Relaxed structures: I4/mmm TiAl3(001) on Fm-3m Tl2PtCl6(110)

9 cells of TiAl3(001) on 2 of Tl2PtCl6(110), with [1-30] along [1-1-2]; the film is strained by +3.8% and −2.2% in the plane and +0.1% along its normal. The learned potential PET-MAD placed the film on the substrate, for up to three pairs of terminations. DFT then relaxed up to 6 Å on each side of the interface, with the rest of the substrate held and the rest of the film rigid, and the same atoms of each slab alone.

The interface (81 Al, 72 Cl, 12 Pt, 27 Ti and 24 Tl atoms), relaxed in r2SCAN+rVV10:
216
Lattice="6.8572 9.6976 0 -6.8572 9.6976 0 0 0 48" pbc="T T F"
Cl -1.776 4.837 7.252
Cl 1.765 4.833 7.257
Cl -1.776 14.535 7.252
Cl 1.765 14.53 7.257
Pt 3.426 4.846 8.881
Cl -3.435 7.182 8.89
Tl 0.001 7.185 8.937
Cl 3.422 7.182 8.89
Cl -3.428 12.21 8.912
Cl 3.429 12.21 8.912
Pt 3.426 14.543 8.881
Tl 0.001 16.883 8.937
Tl 0.007 2.535 8.96
Tl 0.007 12.232 8.96
Cl 1.784 4.849 10.556
Cl -1.788 4.851 10.554
Cl -1.788 14.549 10.554
Cl 1.784 14.546 10.556
Cl -5.204 9.698 10.731
Cl -1.657 9.696 10.735
Cl 1.653 9.698 10.731
Cl 5.2 9.696 10.735
Pt 0 0 12.38
Cl -0.002 2.333 12.379
Tl -3.424 7.269 12.365
Tl 3.433 7.269 12.365
Cl 0.001 7.366 12.381
Pt 0 9.697 12.38
Cl -0.002 12.03 12.379
Tl -3.43 12.132 12.371
Tl 3.427 12.132 12.371
Cl 0.001 17.064 12.381
Cl -5.212 9.698 14.032
Cl -1.646 9.698 14.032
Cl 1.646 9.698 14.032
Cl 5.212 9.698 14.032
Cl -1.783 4.849 14.169
Cl 1.783 4.849 14.169
Cl -1.783 14.546 14.169
Cl 1.783 14.546 14.169
Tl 0 2.424 15.815
Pt -3.429 4.849 15.815
Pt 3.429 4.849 15.815
Cl -3.429 7.176 15.815
Cl 3.429 7.176 15.815
Tl 0 7.273 15.815
Tl 0 12.122 15.815
Cl -3.429 12.219 15.815
Cl 3.429 12.219 15.815
Tl 0 16.971 15.815
Cl -1.783 4.849 17.46
Cl 1.783 4.849 17.46
Cl -1.783 14.546 17.46
Cl 1.783 14.546 17.46
Cl -5.212 9.698 17.598
Cl -1.646 9.698 17.598
Cl 1.646 9.698 17.598
Cl 5.212 9.698 17.598
Pt 0 0 19.243
Cl 0 2.327 19.243
Tl -3.429 7.273 19.243
Tl 3.429 7.273 19.243
Cl 0 7.37 19.243
Pt 0 9.698 19.243
Cl 0 12.025 19.243
Tl -3.429 12.122 19.243
Tl 3.429 12.122 19.243
Cl 0 17.068 19.243
Cl -5.212 9.698 20.889
Cl -1.646 9.698 20.889
Cl 1.646 9.698 20.889
Cl 5.212 9.698 20.889
Cl -1.783 4.849 21.026
Cl 1.783 4.849 21.026
Cl -1.783 14.546 21.026
Cl 1.783 14.546 21.026
Tl 0.063 7.242 22.448
Tl -0.023 16.913 22.436
Tl 0.038 2.434 22.494
Tl -0.031 12.145 22.478
Cl -3.415 7.253 22.621
Pt -3.425 4.891 22.709
Cl 3.427 7.178 22.696
Cl -3.443 12.204 22.703
Cl 3.426 12.221 22.744
Pt -3.431 14.534 22.711
Cl 1.728 4.833 24.396
Cl -1.727 4.933 24.368
Cl -1.718 14.507 24.369
Cl 1.773 14.656 24.421
Cl 5.312 9.239 24.61
Cl 1.348 9.287 24.807
Cl -1.687 10.395 24.837
Cl -5.456 10.484 25.061
Tl -3.239 7.576 25.615
Tl 3.511 12.291 25.749
Tl 3.503 7.162 25.876
Tl -3.473 12.507 26.217
Pt 6.319 10.406 26.32
Pt -0.358 9.316 26.367
Cl 0.369 2.352 27.716
Cl -1.762 5.54 27.742
Cl 0.973 7.946 27.738
Cl 4.444 9.913 27.694
Cl -1.997 9.787 28.015
Cl 1.348 17.465 28.25
Cl 0.655 12.143 28.269
Cl -1.554 15.086 28.266
Ti -1.728 5.543 29.996
Ti -0.92 10.954 30.019
Ti -0.172 16.318 30.042
Ti 0.596 2.29 30.066
Ti 1.317 7.73 30.061
Ti -4.022 8.76 30.07
Ti 4.411 9.861 30.084
Ti 2.055 13.033 30.121
Ti -3.154 14.198 30.096
Al 1.032 5 30.213
Al -3.603 11.522 30.218
Al 3.959 7.214 30.319
Al 4.734 12.545 30.321
Al 2.478 15.694 30.336
Al 0.19 19.043 30.336
Al -1.34 8.219 30.41
Al 1.782 10.345 30.377
Al -0.547 13.635 30.456
Al -2.477 9.871 32.245
Al 2.115 3.393 32.26
Al -0.534 3.926 32.268
Al 2.484 6.06 32.288
Al -0.172 6.597 32.274
Al -2.879 7.155 32.31
Al 5.537 8.24 32.31
Al 2.878 8.766 32.31
Al 0.207 9.301 32.309
Al -5.107 10.399 32.287
Al 5.923 10.934 32.279
Al 3.252 11.473 32.321
Al 0.579 11.983 32.301
Al -2.121 12.538 32.314
Al 3.631 14.143 32.294
Al 0.984 14.7 32.348
Al -1.703 15.266 32.282
Al 1.334 17.392 32.258
Al 0.589 2.309 34.408
Ti 0.957 5.004 34.389
Al -1.7 5.539 34.415
Ti 4.01 7.157 34.391
Al 1.34 7.689 34.425
Ti -1.326 8.23 34.384
Al -3.991 8.773 34.411
Al 4.399 9.851 34.427
Ti 1.724 10.38 34.394
Al -0.947 10.922 34.417
Ti -3.609 11.46 34.396
Ti 4.781 12.546 34.395
Al 2.109 13.078 34.434
Ti -0.563 13.618 34.381
Al -3.235 14.158 34.414
Ti 2.495 15.776 34.401
Al -0.177 16.319 34.419
Ti 0.207 19.011 34.396
Al 2.105 3.385 36.538
Al -0.559 3.922 36.511
Al 2.489 6.077 36.511
Al -0.181 6.617 36.538
Al -2.845 7.154 36.511
Al 5.537 8.232 36.511
Al 2.867 8.772 36.538
Al 0.203 9.309 36.511
Al -2.466 9.85 36.538
Al -5.13 10.387 36.511
Al 5.915 10.927 36.538
Al 3.251 11.464 36.511
Al 0.581 12.005 36.538
Al -2.083 12.542 36.511
Al 3.629 14.16 36.538
Al 0.965 14.697 36.511
Al -1.705 15.237 36.538
Al 1.343 17.392 36.538
Al 0.963 5 38.606
Al 4.01 7.155 38.606
Al -1.323 8.232 38.606
Al 1.725 10.387 38.606
Al -3.609 11.465 38.606
Al 4.772 12.543 38.606
Al -0.561 13.62 38.606
Al 2.486 15.775 38.606
Al 0.201 19.008 38.606
Ti 0.583 2.304 38.672
Ti -1.703 5.537 38.672
Ti 1.345 7.691 38.672
Ti -3.989 8.769 38.672
Ti 4.392 9.847 38.672
Ti -0.941 10.924 38.672
Ti 2.106 13.079 38.672
Ti -3.227 14.157 38.672
Ti -0.179 16.312 38.672
Al 2.105 3.385 40.704
Al -0.562 3.926 40.705
Al 2.486 6.081 40.705
Al -0.18 6.618 40.704
Al -2.847 7.158 40.705
Al 5.534 8.236 40.705
Al 2.867 8.773 40.704
Al 0.2 9.313 40.705
Al -2.466 9.85 40.704
Al -5.133 10.391 40.705
Al 5.915 10.928 40.704
Al 3.248 11.468 40.705
Al 0.581 12.005 40.704
Al -2.086 12.546 40.705
Al 3.629 14.16 40.704
Al 0.962 14.701 40.705
Al -1.704 15.238 40.704
Al 1.343 17.393 40.704

The strained slab of I4/mmm TiAl3(001) alone (81 Al and 27 Ti atoms), relaxed in r2SCAN+rVV10:
108
Lattice="6.8572 9.6976 0 -6.8572 9.6976 0 0 0 24" pbc="T T F"
Al 0.964 5.001 6.695
Al 4.011 7.156 6.695
Al -1.322 8.233 6.695
Al 1.726 10.388 6.695
Al -3.608 11.466 6.695
Al 4.773 12.543 6.695
Al -0.56 13.621 6.695
Al 2.487 15.776 6.695
Al 0.202 19.009 6.695
Ti 0.582 2.307 6.756
Ti -1.703 5.539 6.756
Ti 1.344 7.694 6.756
Ti -3.989 8.772 6.756
Ti 4.392 9.849 6.756
Ti -0.941 10.927 6.756
Ti 2.106 13.082 6.756
Ti -3.227 14.159 6.756
Ti -0.18 16.314 6.756
Al 2.107 3.384 8.846
Al -0.179 6.617 8.846
Al 2.869 8.772 8.846
Al -2.465 9.849 8.846
Al 5.916 10.927 8.846
Al 0.583 12.004 8.846
Al 3.63 14.159 8.846
Al -1.703 15.237 8.846
Al 1.345 17.392 8.846
Al -0.56 3.923 8.85
Al 2.488 6.078 8.85
Al -2.846 7.156 8.85
Al 5.535 8.233 8.85
Al 0.202 9.311 8.85
Al -5.132 10.388 8.85
Al 3.249 11.466 8.85
Al -2.084 12.543 8.85
Al 0.964 14.698 8.85
Al 0.583 2.307 10.966
Ti 0.964 5.001 11.013
Al -1.703 5.539 10.966
Ti 4.011 7.156 11.013
Al 1.345 7.694 10.966
Ti -1.322 8.233 11.013
Al -3.989 8.772 10.966
Al 4.392 9.849 10.966
Ti 1.726 10.388 11.013
Al -0.941 10.927 10.966
Ti -3.608 11.466 11.013
Ti 4.773 12.543 11.013
Al 2.107 13.082 10.966
Ti -0.56 13.621 11.013
Al -3.227 14.159 10.966
Ti 2.488 15.776 11.013
Al -0.179 16.314 10.966
Ti 0.202 19.008 11.013
Al 2.105 3.386 13.14
Al -0.559 3.923 13.114
Al 2.489 6.078 13.114
Al -0.181 6.619 13.14
Al -2.844 7.156 13.114
Al 5.537 8.233 13.114
Al 2.867 8.774 13.14
Al 0.203 9.311 13.114
Al -2.466 9.851 13.14
Al -5.13 10.388 13.114
Al 5.915 10.929 13.14
Al 3.251 11.466 13.114
Al 0.581 12.006 13.14
Al -2.082 12.543 13.114
Al 3.629 14.161 13.14
Al 0.965 14.698 13.114
Al -1.704 15.239 13.14
Al 1.343 17.394 13.14
Al 0.963 5.002 15.209
Al 4.01 7.156 15.209
Al -1.323 8.234 15.209
Al 1.725 10.389 15.209
Al -3.609 11.466 15.209
Al 4.772 12.544 15.209
Al -0.561 13.622 15.209
Al 2.486 15.777 15.209
Al 0.201 19.009 15.209
Ti 0.583 2.305 15.275
Ti -1.703 5.538 15.275
Ti 1.345 7.693 15.275
Ti -3.989 8.771 15.275
Ti 4.392 9.848 15.275
Ti -0.941 10.925 15.275
Ti 2.107 13.081 15.275
Ti -3.227 14.158 15.275
Ti -0.179 16.313 15.275
Al 2.105 3.387 17.307
Al -0.562 3.927 17.308
Al 2.486 6.082 17.308
Al -0.18 6.619 17.307
Al -2.847 7.16 17.308
Al 5.534 8.237 17.308
Al 2.867 8.774 17.307
Al 0.2 9.315 17.308
Al -2.466 9.852 17.307
Al -5.133 10.392 17.308
Al 5.915 10.929 17.307
Al 3.248 11.47 17.308
Al 0.582 12.007 17.307
Al -2.086 12.547 17.308
Al 3.629 14.162 17.307
Al 0.962 14.702 17.308
Al -1.704 15.239 17.307
Al 1.344 17.394 17.307

The interface (81 Al, 72 Cl, 12 Pt, 27 Ti and 24 Tl atoms), relaxed in r2SCAN+rVV10:
216
Lattice="6.8572 9.6976 0 -6.8572 9.6976 0 0 0 48" pbc="T T F"
Cl -1.776 4.837 7.215
Cl 1.765 4.833 7.22
Cl -1.776 14.535 7.215
Cl 1.765 14.53 7.22
Pt 3.426 4.846 8.844
Pt 3.426 14.543 8.844
Tl 0.007 2.535 8.923
Cl -3.435 7.182 8.853
Tl 0.001 7.185 8.9
Cl 3.422 7.182 8.853
Cl -3.428 12.21 8.875
Tl 0.007 12.232 8.923
Cl 3.429 12.21 8.875
Tl 0.001 16.883 8.9
Cl 1.784 4.849 10.52
Cl -1.788 4.851 10.518
Cl -1.788 14.549 10.518
Cl 1.784 14.546 10.52
Cl -5.204 9.698 10.694
Cl -1.657 9.696 10.699
Cl 1.653 9.698 10.694
Cl 5.2 9.696 10.699
Pt 0 0 12.343
Cl -0.002 2.333 12.343
Tl -3.424 7.269 12.328
Tl 3.433 7.269 12.328
Cl 0.001 7.366 12.345
Pt 0 9.697 12.343
Cl -0.002 12.03 12.343
Tl -3.43 12.132 12.334
Tl 3.427 12.132 12.334
Cl 0.001 17.064 12.345
Cl -5.212 9.698 13.995
Cl -1.646 9.698 13.995
Cl 1.646 9.698 13.995
Cl 5.212 9.698 13.995
Cl -1.783 4.849 14.133
Cl 1.783 4.849 14.133
Cl -1.783 14.546 14.133
Cl 1.783 14.546 14.133
Tl 0 2.424 15.778
Pt -3.429 4.849 15.778
Pt 3.429 4.849 15.778
Cl -3.429 7.176 15.778
Cl 3.429 7.176 15.778
Tl 0 7.273 15.778
Tl 0 12.122 15.778
Cl -3.429 12.219 15.778
Cl 3.429 12.219 15.778
Tl 0 16.971 15.778
Cl -1.783 4.849 17.424
Cl 1.783 4.849 17.424
Cl -1.783 14.546 17.424
Cl 1.783 14.546 17.424
Cl -5.212 9.698 17.561
Cl -1.646 9.698 17.561
Cl 1.646 9.698 17.561
Cl 5.212 9.698 17.561
Pt 0 0 19.207
Cl 0 2.327 19.207
Tl -3.429 7.273 19.207
Tl 3.429 7.273 19.207
Cl 0 7.37 19.207
Pt 0 9.698 19.207
Cl 0 12.025 19.207
Tl -3.429 12.122 19.207
Tl 3.429 12.122 19.207
Cl 0 17.068 19.207
Cl -5.212 9.698 20.852
Cl -1.646 9.698 20.852
Cl 1.646 9.698 20.852
Cl 5.212 9.698 20.852
Cl -1.783 4.849 20.99
Cl 1.783 4.849 20.99
Cl -1.783 14.546 20.99
Cl 1.783 14.546 20.99
Tl 0.057 2.356 22.646
Pt -3.422 4.86 22.631
Pt 3.437 4.865 22.627
Cl -3.424 7.183 22.641
Cl 3.43 7.198 22.559
Tl 0.071 12.014 22.6
Cl 3.438 12.235 22.611
Cl -3.415 12.247 22.672
Tl 0.07 17.114 22.708
Tl 0.051 7.486 22.815
Cl -4.797 9.749 24.145
Cl 1.769 9.82 24.248
Cl -1.798 4.871 24.295
Cl 1.758 4.897 24.262
Cl 5.224 9.801 24.347
Cl 1.768 14.53 24.285
Cl -1.789 14.565 24.298
Cl -1.65 9.881 25.201
Tl 3.328 7.508 25.565
Tl 3.352 11.903 25.646
Tl -3.729 7.486 25.713
Tl -3.903 12.008 25.774
Pt 6.621 9.833 26.148
Cl -0.098 17.209 26.066
Cl -0.307 2.444 26.216
Cl 0.101 7.379 26.208
Pt -0.054 9.595 26.809
Cl -0.453 11.729 27.73
Cl -5.638 9.866 27.936
Cl 1.807 9.368 28.153
Cl 4.699 8.91 28.397
Cl -2.497 9.279 28.518
Al -0.509 11.49 30.12
Al -1.724 3.282 30.207
Al 1.34 5.361 30.223
Al 4.559 7.497 30.226
Al 1.544 8.018 30.207
Al -6.264 9.732 30.199
Al 2.424 13.459 30.219
Al -2.817 14.572 30.183
Al 0.856 2.727 30.253
Al -1.285 5.943 30.252
Al -3.971 6.387 30.281
Al -1.037 8.567 30.26
Al 4.889 10.339 30.254
Al 2.05 10.83 30.259
Al -3.378 11.964 30.311
Al -0.157 14.16 30.274
Al 0.367 16.751 30.328
Al -3.753 8.99 30.386
Ti 2.879 6.516 32.138
Ti 0.522 9.732 32.119
Ti 5.935 8.651 32.219
Al 3.235 9.171 32.188
Ti -4.772 10.784 32.2
Ti 3.625 11.841 32.189
Ti -1.712 12.93 32.161
Al 2.472 3.821 32.342
Ti -0.196 4.339 32.255
Al -2.857 4.826 32.321
Ti -2.472 7.519 32.279
Al -2.121 10.236 32.255
Al 0.96 12.423 32.348
Ti 1.36 15.083 32.319
Al -0.56 1.662 32.385
Al 0.189 7.005 32.398
Al -1.302 15.63 32.354
Al -5.142 8.052 32.475
Al 4.378 7.563 34.349
Al 2.091 10.785 34.348
Al 0.965 2.725 34.396
Al -1.713 3.24 34.381
Al 1.345 5.416 34.371
Al -1.336 5.929 34.397
Al -3.987 6.466 34.403
Al 1.74 8.111 34.374
Al -0.944 8.64 34.364
Al -3.594 9.184 34.401
Al -6.287 9.717 34.379
Al 4.741 10.239 34.371
Al -0.584 11.319 34.368
Al -3.233 11.867 34.359
Al 2.486 13.475 34.397
Al -0.188 14.005 34.378
Al -2.854 14.561 34.383
Al 0.178 16.699 34.42
Ti -0.566 1.629 36.489
Ti 2.481 3.784 36.489
Ti -2.852 4.862 36.489
Ti 0.196 7.016 36.489
Ti -5.138 8.094 36.489
Ti 3.243 9.171 36.489
Ti -2.09 10.249 36.489
Ti 0.957 12.404 36.489
Ti -1.328 15.637 36.489
Al -0.188 4.323 36.551
Al 2.86 6.478 36.551
Al -2.474 7.556 36.551
Al 5.908 8.633 36.551
Al 0.574 9.711 36.551
Al -4.759 10.788 36.551
Al 3.622 11.866 36.551
Al -1.712 12.944 36.551
Al 1.336 15.098 36.551
Al 0.955 2.708 38.679
Al -1.711 3.247 38.697
Al 1.337 5.402 38.697
Al -1.33 5.941 38.679
Al -3.997 6.479 38.697
Al 4.384 7.557 38.697
Al 1.717 8.096 38.679
Al -0.949 8.634 38.697
Al -3.616 9.173 38.679
Al -6.282 9.712 38.697
Al 4.765 10.251 38.679
Al 2.099 10.789 38.697
Al -0.568 11.328 38.679
Al -3.235 11.867 38.697
Al 2.479 13.483 38.679
Al -0.187 14.022 38.697
Al -2.854 14.561 38.679
Al 0.193 16.716 38.679
Ti -0.188 4.321 40.729
Ti 2.86 6.476 40.729
Ti -2.473 7.553 40.729
Ti 5.908 8.631 40.729
Ti 0.574 9.708 40.729
Ti -4.759 10.786 40.729
Ti 3.622 11.863 40.729
Ti -1.711 12.941 40.729
Ti 1.336 15.096 40.729
Al -0.569 1.628 40.837
Al 2.479 3.783 40.837
Al -2.854 4.861 40.837
Al 0.193 7.016 40.837
Al -5.14 8.093 40.837
Al 3.241 9.171 40.837
Al -2.092 10.248 40.837
Al 0.955 12.403 40.837
Al -1.33 15.636 40.837

The strained slab of I4/mmm TiAl3(001) alone (81 Al and 27 Ti atoms), relaxed in r2SCAN+rVV10:
108
Lattice="6.8572 9.6976 0 -6.8572 9.6976 0 0 0 24" pbc="T T F"
Al 0.956 2.734 6.704
Al -1.711 3.273 6.71
Al 1.337 5.428 6.71
Al -1.329 5.967 6.704
Al -3.996 6.506 6.71
Al 4.385 7.583 6.71
Al 1.718 8.122 6.705
Al -0.949 8.66 6.71
Al -3.615 9.2 6.704
Al -6.282 9.738 6.71
Al 4.766 10.277 6.705
Al 2.099 10.816 6.71
Al -0.568 11.354 6.704
Al -3.235 11.893 6.71
Al 2.48 13.509 6.705
Al -0.187 14.048 6.71
Al -2.853 14.587 6.704
Al 0.194 16.742 6.705
Ti -0.187 4.35 8.694
Ti 2.861 6.505 8.694
Ti -2.473 7.583 8.694
Ti 5.908 8.66 8.694
Ti 0.575 9.738 8.694
Ti -4.759 10.815 8.694
Ti 3.623 11.893 8.694
Ti -1.711 12.97 8.694
Ti 1.337 15.126 8.694
Al -0.568 1.657 8.808
Al 2.48 3.812 8.808
Al -2.854 4.889 8.808
Al 0.194 7.044 8.808
Al -5.139 8.122 8.808
Al 3.242 9.199 8.808
Al -2.092 10.277 8.808
Al 0.956 12.432 8.808
Al -1.33 15.664 8.808
Al -1.711 3.272 10.846
Al 1.336 5.428 10.846
Al -3.997 6.505 10.846
Al 4.384 7.582 10.846
Al -0.95 8.66 10.846
Al -6.283 9.738 10.846
Al 2.098 10.815 10.846
Al -3.235 11.893 10.846
Al -0.188 14.048 10.846
Al 0.955 2.733 10.864
Al -1.331 5.966 10.864
Al 1.717 8.121 10.864
Al -3.616 9.198 10.864
Al 4.765 10.276 10.865
Al -0.569 11.354 10.864
Al 2.479 13.509 10.864
Al -2.854 14.586 10.864
Al 0.193 16.741 10.864
Ti -0.568 1.655 12.964
Ti 2.479 3.81 12.964
Al -0.19 4.35 13.025
Ti -2.854 4.888 12.964
Al 2.858 6.505 13.025
Ti 0.193 7.043 12.964
Al -2.475 7.582 13.025
Ti -5.14 8.12 12.964
Al 5.906 8.66 13.025
Ti 3.241 9.198 12.964
Al 0.572 9.737 13.025
Ti -2.092 10.275 12.964
Al -4.761 10.815 13.025
Al 3.62 11.892 13.025
Ti 0.955 12.43 12.964
Al -1.714 12.97 13.025
Al 1.334 15.125 13.025
Ti -1.33 15.663 12.964
Al 0.953 2.735 15.154
Al -1.713 3.273 15.171
Al 1.335 5.428 15.171
Al -1.332 5.967 15.154
Al -3.999 6.506 15.171
Al 4.382 7.583 15.171
Al 1.715 8.122 15.154
Al -0.951 8.661 15.171
Al -3.618 9.2 15.154
Al -6.284 9.738 15.171
Al 4.763 10.277 15.154
Al 2.097 10.816 15.171
Al -0.57 11.355 15.154
Al -3.237 11.893 15.171
Al 2.477 13.51 15.154
Al -0.189 14.048 15.171
Al -2.856 14.587 15.154
Al 0.191 16.742 15.154
Ti -0.19 4.347 17.204
Ti 2.858 6.502 17.204
Ti -2.475 7.58 17.204
Ti 5.906 8.657 17.204
Ti 0.572 9.735 17.204
Ti -4.761 10.812 17.204
Ti 3.62 11.89 17.204
Ti -1.713 12.967 17.204
Ti 1.334 15.122 17.204
Al -0.571 1.654 17.312
Al 2.477 3.809 17.312
Al -2.856 4.887 17.312
Al 0.191 7.042 17.312
Al -5.142 8.12 17.312
Al 3.239 9.197 17.312
Al -2.094 10.274 17.312
Al 0.953 12.429 17.312
Al -1.332 15.662 17.312
